Relaxed structures: P-3m1 La2O3(0001) on I41/amd YVO4(110)

7 cells of La2O3(0001) on 3 of YVO4(110), with [1-540] along [1-10]; the film is strained by +4.8% and −3.2% in the plane and −0.7% along its normal. The learned potential PET-MAD placed the film on the substrate, for up to three pairs of terminations. DFT then relaxed up to 6 Å on each side of the interface, with the rest of the substrate held and the rest of the film rigid, and the same atoms of each slab alone.

The interface (42 La, 159 O, 24 V and 24 Y atoms), relaxed in r2SCAN+rVV10:
249
Lattice="-8.5175 5.3275 0 -0.7395 -10.6549 0 0 0 51.2" pbc="T T F"
O -2.049 -9.444 6.89
O -2.013 -6.54 6.882
O -4.642 -4.116 6.89
O -4.606 -1.213 6.882
O -7.234 1.211 6.89
O -7.198 4.115 6.882
V -2.037 -7.99 7.753
V -4.629 -2.663 7.753
V -7.222 2.665 7.753
Y -6.298 -5.327 7.982
Y -0.373 -5.327 7.982
Y -2.965 0.001 7.982
O -3.47 -8.358 8.703
O -0.611 -7.622 8.713
O -6.062 -3.031 8.703
O -3.203 -2.294 8.713
O -8.655 2.297 8.703
O -5.796 3.033 8.713
O -4.717 -5.743 9.48
O -7.878 -4.906 9.474
O -1.953 -4.906 9.474
O -7.31 -0.416 9.48
O -1.385 -0.416 9.48
O -4.546 0.421 9.474
Y -7.591 -2.663 10.338
Y -1.666 -2.663 10.338
Y -4.259 2.664 10.338
V -3.332 -5.327 10.391
V -5.925 0.001 10.391
V 0 0.001 10.391
O -0.936 -9.244 11.312
O -3.131 -6.741 11.305
O -3.529 -3.916 11.312
O -5.724 -1.414 11.305
O -6.121 1.411 11.312
O -8.316 3.914 11.305
O -6.095 -6.743 11.961
O -6.493 -3.913 11.959
O -0.568 -3.913 11.959
O -8.688 -1.416 11.961
O -2.763 -1.416 11.961
O -3.16 1.415 11.959
Y -2.036 -7.991 12.891
V -6.295 -5.327 12.891
V -0.37 -5.327 12.891
Y -4.628 -2.664 12.891
V -2.962 0 12.891
Y -7.221 2.664 12.891
O -7.662 -5.763 13.82
O -1.738 -5.763 13.82
O -4.927 -4.892 13.82
O -4.33 -0.435 13.82
O -7.52 0.435 13.82
O -1.595 0.435 13.82
O -3.631 -7.556 14.474
O -8.959 -3.099 14.474
O -3.034 -3.099 14.474
O -6.223 -2.228 14.474
O -0.298 -2.228 14.474
O -5.627 2.228 14.474
Y -3.332 -5.327 15.403
V -7.591 -2.664 15.403
V -1.666 -2.664 15.403
Y -5.925 0 15.403
Y 0 0 15.403
V -4.259 2.664 15.403
O -5.205 -6.571 16.331
O -7.384 -4.084 16.331
O -1.459 -4.084 16.331
O -7.798 -1.243 16.331
O -1.873 -1.244 16.331
O -4.052 1.244 16.331
O -1.829 -9.412 16.985
O -2.243 -6.571 16.985
O -4.421 -4.084 16.985
O -4.836 -1.244 16.985
O -7.014 1.244 16.985
O -7.428 4.084 16.985
V -2.036 -7.991 17.914
Y -6.295 -5.327 17.914
Y -0.37 -5.327 17.914
V -4.628 -2.664 17.914
Y -2.962 0 17.914
V -7.221 2.664 17.914
O -3.404 -8.426 18.843
O -0.668 -7.556 18.843
O -5.996 -3.099 18.843
O -3.261 -2.228 18.843
O -8.589 2.229 18.843
O -5.854 3.099 18.843
O -4.7 -5.763 19.497
O -7.889 -4.892 19.497
O -1.964 -4.892 19.497
O -7.293 -0.435 19.497
O -1.368 -0.435 19.497
O -4.557 0.435 19.497
V -3.332 -5.327 20.426
Y -7.591 -2.664 20.426
Y -1.666 -2.664 20.426
V -5.925 0 20.426
V 0 0 20.426
Y -4.259 2.664 20.426
O -0.955 -9.237 21.34
O -3.126 -6.749 21.344
O -6.133 1.431 21.332
O -3.554 -3.918 21.36
O -5.724 -1.396 21.39
O -8.309 3.919 21.366
O -6.03 -6.752 21.999
O -0.649 -3.889 21.985
O -8.737 -1.397 21.981
O -2.768 -1.43 22.037
O -3.179 1.413 22.034
O -6.463 -3.902 22.065
Y -2.075 -8 22.937
V -6.186 -5.34 22.941
V -0.453 -5.31 22.897
Y -7.207 2.668 22.908
Y -4.588 -2.676 23.015
V -2.968 -0.009 22.961
O -7.547 0.5 23.732
O -7.514 -5.835 23.898
O -1.777 -5.745 23.861
O -4.842 -4.925 23.884
O -4.32 -0.444 23.92
O -1.608 0.393 23.879
O -8.846 -3.335 24.254
O -0.266 -2.207 24.511
O -3.588 -7.658 24.607
O -2.994 -3.052 24.623
O -5.703 2.216 24.611
O -6.149 -2.263 24.719
V -7.74 -2.612 25.33
Y -6.09 0.011 25.261
Y -8.348 5.21 25.341
V -1.624 -2.558 25.519
V -4.272 2.67 25.488
Y -3.271 -5.279 25.687
O -8.281 -1.133 25.794
O -5.128 -6.568 26.438
O -1.752 -1.108 26.434
O -1.295 -3.885 26.512
O -4.114 1.385 26.572
O -7.889 -3.611 26.743
O -7.459 4.354 27.132
O -4.242 -3.978 27.23
O -6.568 0.05 27.359
O -2.349 -6.323 27.474
La -6.22 -5.016 28.184
La -7.021 2.204 28.289
La -8.61 -1.502 28.377
La -3.768 -7.783 28.615
La -4.752 -0.837 28.637
La -0.697 -0.228 28.727
La -2.484 -4.001 28.759
O -5.988 -7.222 29.035
O -2.865 0.579 29.105
O -0.481 -2.423 29.239
O -1.514 -8.211 29.68
O -6.568 -2.18 29.766
O -7.913 -5.356 29.867
O -0.622 -5.205 29.947
O -4.102 -5.315 29.996
O -5.562 0.8 30.013
O -3.273 -2.123 30.066
La -6.344 -6.939 31.464
La -7.103 -0.178 31.543
La -3.371 0.492 31.534
La -2.377 -6.276 31.581
La -8.593 -3.898 31.563
La -4.789 -3.256 31.559
La -0.988 -2.52 31.597
O -4.185 -7.839 31.96
O -1.121 -0.186 31.961
O -7.315 2.184 32.134
O -6.484 -4.758 32.278
O -2.604 -4.04 32.266
O -8.794 -1.693 32.308
O -4.982 -0.99 32.295
O -6.345 -7.034 34.022
O -2.483 -6.273 34.022
O -8.672 -3.99 34.022
O -4.811 -3.229 34.022
O -0.949 -2.468 34.022
O -7.139 -0.185 34.022
O -3.277 0.577 34.022
La -4.192 -7.797 34.666
La -6.519 -4.753 34.666
La -2.658 -3.992 34.666
La -8.847 -1.709 34.666
La -4.986 -0.947 34.666
La -1.124 -0.186 34.666
La -7.314 2.097 34.666
O -2.191 -8.555 36.151
O -4.519 -5.51 36.151
O -0.657 -4.749 36.151
O -6.847 -2.466 36.151
O -2.985 -1.705 36.151
O -5.313 1.339 36.151
O -7.641 4.383 36.151
La -6.385 -7.041 37.636
La -2.524 -6.28 37.636
La -8.713 -3.997 37.636
La -4.852 -3.236 37.636
La -0.99 -2.475 37.636
La -7.18 -0.191 37.636
La -3.318 0.57 37.636
O -4.232 -7.801 38.281
O -6.56 -4.756 38.281
O -2.698 -3.995 38.281
O -8.888 -1.712 38.281
O -5.026 -0.951 38.281
O -1.165 -0.19 38.281
O -7.354 2.093 38.281
O -6.412 -7.035 40.044
O -2.55 -6.274 40.044
O -8.74 -3.99 40.044
O -4.878 -3.229 40.044
O -1.017 -2.468 40.044
O -7.206 -0.185 40.044
O -3.345 0.576 40.044
La -4.26 -7.798 40.706
La -6.588 -4.754 40.706
La -2.726 -3.993 40.706
La -8.916 -1.709 40.706
La -5.054 -0.948 40.706
La -1.192 -0.187 40.706
La -7.382 2.096 40.706
O -2.306 -8.558 42.185
O -4.634 -5.513 42.185
O -0.772 -4.752 42.185
O -6.962 -2.469 42.185
O -3.1 -1.708 42.185
O -5.428 1.336 42.185
O -7.756 4.38 42.185
La -2.839 -6.296 43.75
La -9.028 -4.012 43.75
La -5.167 -3.251 43.75
La -1.305 -2.49 43.75
La -7.495 -0.207 43.75
La -3.633 0.554 43.75
La -5.961 3.598 43.75
O -4.53 -7.813 44.342
O -0.668 -7.052 44.342
O -6.858 -4.769 44.342
O -2.996 -4.008 44.342
O -5.324 -0.964 44.342
O -1.463 -0.203 44.342
O -7.652 2.081 44.342

The strained slab of P-3m1 La2O3(0001) alone (42 La and 63 O atoms), relaxed in r2SCAN+rVV10:
105
Lattice="-8.5175 5.3275 0 -0.7395 -10.6549 0 0 0 30.24" pbc="T T F"
O -2.208 -6.264 6.979
O -4.55 -3.205 6.973
O -6.887 -0.163 7.036
O -8.387 -3.991 7.08
O -0.69 -2.441 7.11
O -6.073 -7.014 7.208
O -3.013 0.607 7.209
La -2.438 -3.996 7.642
La -8.607 -1.688 7.649
La -3.887 -7.735 7.675
La -6.231 -4.688 7.663
La -4.77 -0.963 7.662
La -0.845 -0.166 7.669
La -7.077 2.087 7.671
O -1.988 -8.447 9.149
O -4.258 -5.398 9.101
O -6.646 -2.441 9.117
O -0.55 -4.794 9.167
O -2.947 -1.79 9.22
O -7.594 4.375 9.245
O -5.314 1.261 9.262
La -6.354 -7.06 10.66
La -2.42 -6.265 10.669
La -8.646 -4.001 10.667
La -4.744 -3.223 10.668
La -0.933 -2.46 10.659
La -7.096 -0.178 10.665
La -3.288 0.564 10.657
O -4.183 -7.796 11.261
O -6.489 -4.769 11.277
O -2.615 -3.997 11.344
O -8.803 -1.723 11.322
O -4.961 -0.95 11.341
O -1.135 -0.17 11.296
O -7.314 2.101 11.328
O -6.355 -7.033 13.095
O -2.493 -6.272 13.095
O -8.683 -3.989 13.095
O -4.821 -3.228 13.095
O -0.959 -2.467 13.095
O -7.149 -0.184 13.095
O -3.287 0.577 13.095
La -4.202 -7.796 13.739
La -6.53 -4.752 13.739
La -2.668 -3.991 13.739
La -8.858 -1.708 13.739
La -4.996 -0.947 13.739
La -1.134 -0.186 13.739
La -7.324 2.098 13.739
O -2.201 -8.554 15.223
O -4.529 -5.51 15.223
O -0.667 -4.749 15.223
O -6.857 -2.465 15.223
O -2.995 -1.704 15.223
O -5.323 1.34 15.223
O -7.651 4.384 15.223
La -6.396 -7.04 16.709
La -2.534 -6.279 16.709
La -8.724 -3.996 16.709
La -4.862 -3.235 16.709
La -1 -2.474 16.709
La -7.19 -0.191 16.709
La -3.328 0.57 16.709
O -4.242 -7.8 17.354
O -6.57 -4.756 17.354
O -2.709 -3.995 17.354
O -8.898 -1.711 17.354
O -5.037 -0.95 17.354
O -1.175 -0.189 17.354
O -7.364 2.094 17.354
O -6.422 -7.034 19.117
O -2.561 -6.273 19.117
O -8.75 -3.99 19.117
O -4.889 -3.229 19.117
O -1.027 -2.468 19.117
O -7.217 -0.184 19.117
O -3.355 0.577 19.117
La -4.27 -7.797 19.779
La -6.598 -4.753 19.779
La -2.736 -3.992 19.779
La -8.926 -1.709 19.779
La -5.064 -0.948 19.779
La -1.203 -0.186 19.779
La -7.392 2.097 19.779
O -2.316 -8.557 21.258
O -4.644 -5.513 21.258
O -0.782 -4.752 21.258
O -6.972 -2.468 21.258
O -3.11 -1.707 21.258
O -5.438 1.337 21.258
O -7.766 4.381 21.258
La -2.849 -6.295 22.823
La -9.039 -4.012 22.823
La -5.177 -3.251 22.823
La -1.315 -2.489 22.823
La -7.505 -0.206 22.823
La -3.643 0.555 22.823
La -5.971 3.599 22.823
O -4.54 -7.813 23.414
O -0.679 -7.051 23.414
O -6.868 -4.768 23.414
O -3.006 -4.007 23.414
O -5.334 -0.963 23.414
O -1.473 -0.202 23.414
O -7.662 2.081 23.414
